Relaxed surfaces of NbBi3Ta11GaO36 (P1)

Miller indices refer to the conventional cell with roughly a = 10.5 Å, b = 7.5 Å, c = 8.2 Å, alpha = 90.0°, beta = 92.7°, gamma = 90.0°. A slab's termination, or an adsorbate's site, needn't be the most stable one. Unless it was free, the lattice is the bulk crystal's, which may come from another functional.

A (10-1) slab (6 Bi, 2 Ga, 2 Nb, 72 O and 22 Ta atoms), relaxed in r2SCAN with the first 44 atoms held:
104
Lattice="7.4408 0 0 0.0039 13.0953 0 0 0 27.52" pbc="T T F"
O 3.695 3.224 11.357
Bi 0.061 6.579 11.428
O 0.033 12.767 11.71
Ta 1.752 3.509 11.751
Ta 5.619 3.552 11.801
O 2.311 11.165 11.818
O 5.164 11.183 11.802
O 7.421 4.29 11.999
Ta 5.664 13.047 12.051
Ta 1.963 13.041 12.244
O 3.735 8.854 12.31
Ta 5.56 9.462 12.343
O 5.979 1.878 12.448
Ta 1.899 9.458 12.35
O 1.455 1.859 12.481
Bi 3.558 6.242 12.613
O 3.759 0.253 12.714
O 0.017 10.077 12.928
O 1.592 7.534 13.219
O 5.96 7.619 13.223
O 5.119 4.444 13.437
O 2.302 4.463 13.41
O 1.318 12.413 14.101
O 6.18 12.449 14.083
O 1.989 9.861 14.377
O 5.469 9.9 14.378
O 3.734 7.623 14.831
Nb 0.033 10.86 14.846
O 7.436 3.84 14.938
O 2.253 2.173 15.179
O 5.185 2.173 15.161
Ta 5.656 7.801 15.152
Ta 1.8 7.775 15.268
Ta 1.903 3.96 15.361
Ta 5.593 4.105 15.374
O 0.014 8.756 15.382
O 3.706 12.764 15.482
Ga 1.893 0.421 15.617
Ta 5.531 0.422 15.611
O 1.473 6.042 15.621
O 5.991 6.061 15.598
O 3.729 4.463 15.799
Bi 3.712 10.56 15.79
O 0 0.81 16.023
O 5.981 4.21 7.569
O 1.37 1.493 7.73
O 1.282 4.28 7.65
O 3.764 0.1 7.762
O 6.077 1.545 7.753
O 5.375 7.346 8.086
O 2.114 7.381 8.082
O 2.174 10.904 8.246
O 5.312 10.897 8.182
Bi 4.36 2.829 8.348
Nb 0.267 2.911 8.318
O 0.014 9.216 8.346
O 0.035 12.478 8.353
Ta 5.611 12.798 8.4
Ta 1.964 12.8 8.466
O 3.727 5.054 8.657
Ga 1.931 5.669 8.822
Ta 1.886 9.047 8.845
Ta 5.598 9.116 8.838
Ta 5.577 5.63 8.862
O 0.025 5.95 9.278
O 3.757 9.099 9.385
O 5.934 3.288 9.796
O 1.135 2.985 9.961
O 5.262 0.197 10.134
O 2.222 0.136 10.209
O 6.127 8.742 10.632
O 1.369 8.65 10.655
O 5.321 5.676 10.817
O 2.093 5.582 10.859
O 1.123 11.167 16.317
O 5.942 11.421 16.388
O 5.207 8.455 16.941
O 2.256 8.383 17.028
O 1.482 3.909 17.299
O 5.963 3.882 17.284
O 2.107 0.455 17.565
O 5.262 0.596 17.555
O 3.681 11.29 17.954
Bi 0.173 1.502 18.205
Ta 5.596 11.717 18.522
Ta 1.888 11.766 18.696
O 7.442 12.396 18.67
Ta 5.521 8.152 18.771
O 7.435 7.951 18.924
Ta 1.927 8.16 18.88
Ta 1.799 4.364 19.079
Ta 5.653 4.356 19.057
O 5.32 6.3 19.056
O 5.893 10.042 19.244
Bi 3.882 1.347 19.347
O 3.718 4.173 19.287
O 2.09 6.324 19.292
O 1.571 10.02 19.353
O 3.752 8.448 19.478
O 1.643 2.599 19.715
O 5.74 2.575 19.749
O 7.419 4.716 19.678
O 5.053 12.708 19.957
O 2.396 12.693 20.114

A (101) slab (6 Bi, 2 Ga, 2 Nb, 72 O and 22 Ta atoms), relaxed in r2SCAN with the first 42 atoms held:
104
Lattice="7.4408 0 0 0.019 13.6622 0 0 0 27.2808" pbc="T T F"
O 6.08 9.057 11.472
O 1.301 9.066 11.609
O 3.725 1.527 11.737
Nb 0.037 7.398 11.655
Ta 1.767 11.031 11.696
Ta 5.634 11.09 11.666
O 3.71 10.581 11.879
Ta 5.59 1.03 11.983
O 0.021 5.348 11.958
O 7.432 0.543 12.136
Ta 1.899 0.983 12.12
Bi 3.715 8.243 12.173
Ta 1.903 4.639 12.42
Ta 5.564 4.633 12.415
O 1.993 6.703 12.514
O 5.472 6.714 12.476
O 1.395 2.848 12.833
O 6.042 2.828 12.785
O 3.738 4.456 12.998
O 5.995 11.318 13.447
O 1.47 11.347 13.473
O 2.249 0.379 13.812
O 5.181 0.362 13.808
O 0.018 7.416 13.827
O 5.192 8.835 14.343
O 5.964 5.048 14.415
O 2.305 8.886 14.422
O 1.596 5.023 14.497
Ta 5.66 6.964 14.699
O 3.738 6.609 14.795
Ta 1.803 7.07 14.752
Bi 0.065 3.056 14.996
O 3.774 11.189 15.088
Ta 5.675 10.473 15.223
O 7.437 0.873 15.337
Ta 1.974 10.659 15.274
O 0.044 10.075 15.412
Ga 1.889 0.386 15.619
Ta 5.527 0.38 15.616
Bi 3.561 4.126 15.606
O 5.275 2.336 15.914
O 2.121 2.374 15.905
O 5.054 8.563 7.55
O 0.071 1.762 7.692
O 5.46 3.488 8.047
O 1.974 7.31 7.957
O 2.089 3.702 8.138
O 3.72 1.31 8.211
O 0.029 5.342 8.349
O 5.873 13.316 8.287
Ta 5.72 1.57 8.392
O 3.912 5.709 8.439
O 1.614 13.332 8.434
Ta 1.83 1.88 8.474
Bi 7.433 11.727 8.649
Ta 1.877 5.644 8.787
Ta 5.604 5.173 8.885
O 0.042 9.224 8.925
Ga 1.849 8.707 9.231
Ta 5.579 8.761 9.193
Bi 3.47 12.524 9.198
O 2.145 10.714 9.566
O 5.307 10.732 9.613
O 6.077 6.957 9.973
O 3.635 8.38 10.033
O 5.954 1.724 10.191
O 1.152 6.986 10.216
O 1.552 1.842 10.261
O 5.26 4.435 10.605
O 2.266 4.758 10.623
O 7.449 11.538 10.961
O 2.341 12.872 11.232
O 5.144 12.904 11.293
O 6.199 12.313 16.262
O 1.356 12.352 16.313
O 3.68 0.025 16.427
O 1.547 6.872 16.633
O 5.84 7.009 16.603
O 2.094 9.826 17.116
O 5.267 9.857 17.098
O 2.166 4.514 17.163
O 7.386 2.986 17.435
O 5.087 4.523 17.591
O 5.879 0.667 17.921
Nb 0.109 12.823 17.863
Ta 1.742 2.807 18.084
O 1.199 0.752 18.183
Ta 5.591 2.752 18.189
Ta 5.49 6.367 18.332
O 3.603 2.084 18.423
Ta 1.766 6.022 18.445
Bi 3.931 13.512 18.5
O 5.945 11.928 18.827
O 7.238 5.973 18.864
O 3.595 6.065 18.874
Ta 1.795 9.75 18.899
Ta 5.467 9.973 18.891
O 1.233 11.794 18.875
O 1.804 7.886 19.135
O 5.296 8.045 19.175
O 1.627 4.101 19.402
O 7.325 9.73 19.361
O 3.596 10.263 19.523
O 5.984 2.889 19.874

A (001) slab (6 Bi, 2 Ga, 2 Nb, 72 O and 22 Ta atoms), relaxed in r2SCAN with the first 48 atoms held:
104
Lattice="7.4408 0 0 0.0114 10.531 0 0 0 30.6918" pbc="T T F"
O 7.443 5.129 11.943
Ta 5.601 5.609 12.116
O 0.048 10.389 12.062
Ta 5.667 0.29 12.15
Ta 1.91 5.489 12.196
O 3.737 6.154 12.22
Ta 1.966 0.407 12.304
O 3.767 0.942 12.475
O 5.179 9.217 13.131
O 2.26 3.986 13.181
O 5.192 3.975 13.167
O 2.327 9.213 13.154
O 6.054 6.559 13.84
O 1.406 6.545 13.891
O 1.321 1.089 14.142
O 6.184 1.106 14.105
Ga 1.9 2.901 14.625
Ta 5.539 2.898 14.619
Ta 1.915 8.222 14.643
Ta 5.576 8.221 14.635
O 0.007 3.459 14.695
O 0.032 9.067 14.702
O 3.709 2.232 14.993
O 3.75 7.727 14.993
Nb 0.037 0.352 15.699
Bi 0.076 5.405 15.74
O 5.484 9.843 15.94
O 5.286 4.277 16.037
O 2.004 9.811 15.963
O 2.132 4.313 16.053
O 1.607 7.275 16.53
O 5.975 7.344 16.48
Bi 3.715 0.714 16.621
O 6.08 1.786 16.554
O 1.301 1.71 16.669
Bi 3.573 5.89 16.873
O 0.029 9.587 17.44
O 7.436 3.987 17.626
O 3.749 8.359 17.726
O 3.71 2.755 17.799
Ta 1.767 3.224 17.924
Ta 5.634 3.289 17.936
Ta 5.671 8.7 17.863
Ta 1.815 8.753 17.97
O 2.317 5.01 18.613
O 5.134 5.012 18.645
O 5.204 10.407 18.709
O 2.316 10.399 18.803
O 0.335 10.407 6.362
Bi 0.151 5.207 7.684
O 2.123 3.971 7.925
O 5.147 3.991 7.922
O 5.531 9.442 7.876
Nb 7.193 0.071 7.96
O 5.799 1.424 8.329
O 6.071 6.648 8.385
O 1.451 6.733 8.511
Bi 3.634 5.358 8.601
O 1.145 1.273 8.675
Bi 3.891 0.203 8.786
O 0.154 9.008 9.208
O 7.4 3.727 9.31
O 3.725 8.004 9.291
Ta 5.7 8.126 9.425
O 3.647 2.293 9.571
Ta 1.759 2.849 9.646
Ta 5.582 3.012 9.569
Ta 1.839 8.173 9.806
O 2.31 4.627 10.438
O 5.177 10.003 10.421
O 5.046 4.633 10.472
O 2.341 9.955 10.53
O 5.939 1.966 11.133
O 5.938 7.283 11.068
O 1.49 2.042 11.316
O 1.455 7.315 11.296
O 1.499 7.653 19.377
O 6.01 7.674 19.352
O 1.461 2.418 19.54
O 6.008 2.378 19.486
O 0.023 5.603 20.194
Ta 5.596 5.98 20.312
O 0.021 0.188 20.395
Ta 5.622 0.701 20.406
Ta 1.925 5.879 20.399
O 3.753 6.523 20.393
Ta 1.86 0.823 20.615
O 3.754 1.091 20.648
O 5.373 4.381 21.421
O 2.163 4.452 21.529
O 5.366 9.588 21.63
O 2.131 9.593 21.66
O 5.848 1.676 22.186
O 1.662 6.949 22.169
O 5.806 6.913 22.16
O 1.62 1.669 22.271
Ga 1.898 3.328 22.931
Ta 5.616 3.324 22.899
Ta 1.881 8.494 23.019
Ta 5.595 8.48 22.995
O 7.413 3.666 23.518
O 3.813 3.365 23.601
O 3.751 8.451 23.737
O 7.445 8.758 23.661

A (010) slab (6 Bi, 2 Ga, 2 Nb, 72 O and 22 Ta atoms), relaxed in r2SCAN with the first 44 atoms held:
104
Lattice="8.2565 0 0 -0.4593 10.521 0 0 0 29.845" pbc="T T F"
O 4.113 9.36 12.483
O 1.561 9.87 12.507
O 1.548 4.408 12.586
O 7.003 8.792 12.65
O 7.035 3.563 12.663
O 4.217 3.794 12.784
Ta 5.433 7.901 12.947
Ta 5.72 2.38 12.989
Ta 2.373 2.765 13.092
Ta -0.19 5.389 13.093
Ga 2.123 8.08 13.084
O 3.762 1.235 13.179
Ta -0.305 10.471 13.154
O 3.611 6.732 13.313
O 0.728 6.933 13.444
O 6.625 0.771 13.488
O 0.929 1.71 13.504
O 6.199 6.147 13.495
Bi 4.501 5.19 14.751
O 5.461 2.761 14.924
O 2.702 3.272 14.928
O -0.136 4.723 14.919
O 5.29 8.363 14.891
O 2.463 8.763 14.893
Bi 4.024 10.351 14.899
O -0.108 9.942 14.954
O 6.235 6.143 16.312
O 6.533 0.756 16.375
O 0.909 1.702 16.357
O 0.716 6.941 16.376
O 3.597 6.764 16.467
O 3.743 1.199 16.659
Ta 2.12 8.079 16.722
Ta 5.615 2.424 16.846
Ta 2.369 2.762 16.753
Ta 7.994 5.262 16.784
Ta 5.452 7.833 16.815
Ta 0 0.056 16.856
O 7.009 3.556 17.18
O 4.174 3.718 17.152
O 1.502 4.387 17.234
O 6.969 8.793 17.174
O 4.006 9.274 17.263
O 1.53 9.846 17.37
Bi 3.721 10.362 6.957
O 0.008 4.573 7.566
O 5.086 8.95 7.598
O 2.19 9.163 7.596
O 3.98 1.479 8.378
O 1.165 1.53 8.547
O 6.734 1.049 8.666
O 6.36 6.442 8.67
O 0.764 6.98 8.89
O 3.617 7.086 9.011
Ta 7.932 5.286 9.133
Ta 5.442 7.935 9.169
Ta 2.068 8.183 9.248
Ta 2.385 2.745 9.341
Ta 5.552 2.348 9.425
O 4.082 3.679 9.351
Ta 0.042 0.23 9.535
O 7.013 9.057 9.511
O 6.744 3.7 9.626
O 1.474 4.274 9.722
O 3.908 9.6 9.981
O 1.406 9.935 10.03
O 5.207 1.567 11.119
O 2.525 1.936 11.06
O 5.177 7.302 11.093
O 8.07 0.753 11.234
O 7.867 5.64 11.209
Bi 3.378 5.763 11.215
O 2.235 7.608 11.204
Nb 3.048 10.519 11.331
O 2.551 2.139 18.639
O 7.779 5.933 18.596
O 5.165 7.156 18.633
Nb 3.645 0.268 18.688
O 8.178 0.334 18.718
O 5.384 1.7 18.671
O 2.1 7.497 18.744
Bi 3.129 5.383 18.751
O 4.349 9.584 19.729
O 1.783 10.274 19.686
O 1.475 4.284 19.916
O 7.112 3.577 20.289
O 4.179 4.109 20.31
Ta 7.818 5.362 20.343
Ta 5.222 7.998 20.298
O 6.831 8.889 20.544
Ta -0.103 10.389 20.569
O 3.93 1.49 20.678
Ta 5.807 2.208 20.715
Ta 2.399 2.759 20.741
Ga 1.861 7.839 20.674
O 6.21 6.209 20.977
O 6.899 0.817 21.172
O 1.073 1.555 21.23
O 0.812 6.409 21.228
O 3.617 7.343 21.181
O 0.909 9.139 21.559
Bi 4.398 4.795 22.323
O 5.528 3.028 22.387
O 2.663 3.552 22.406
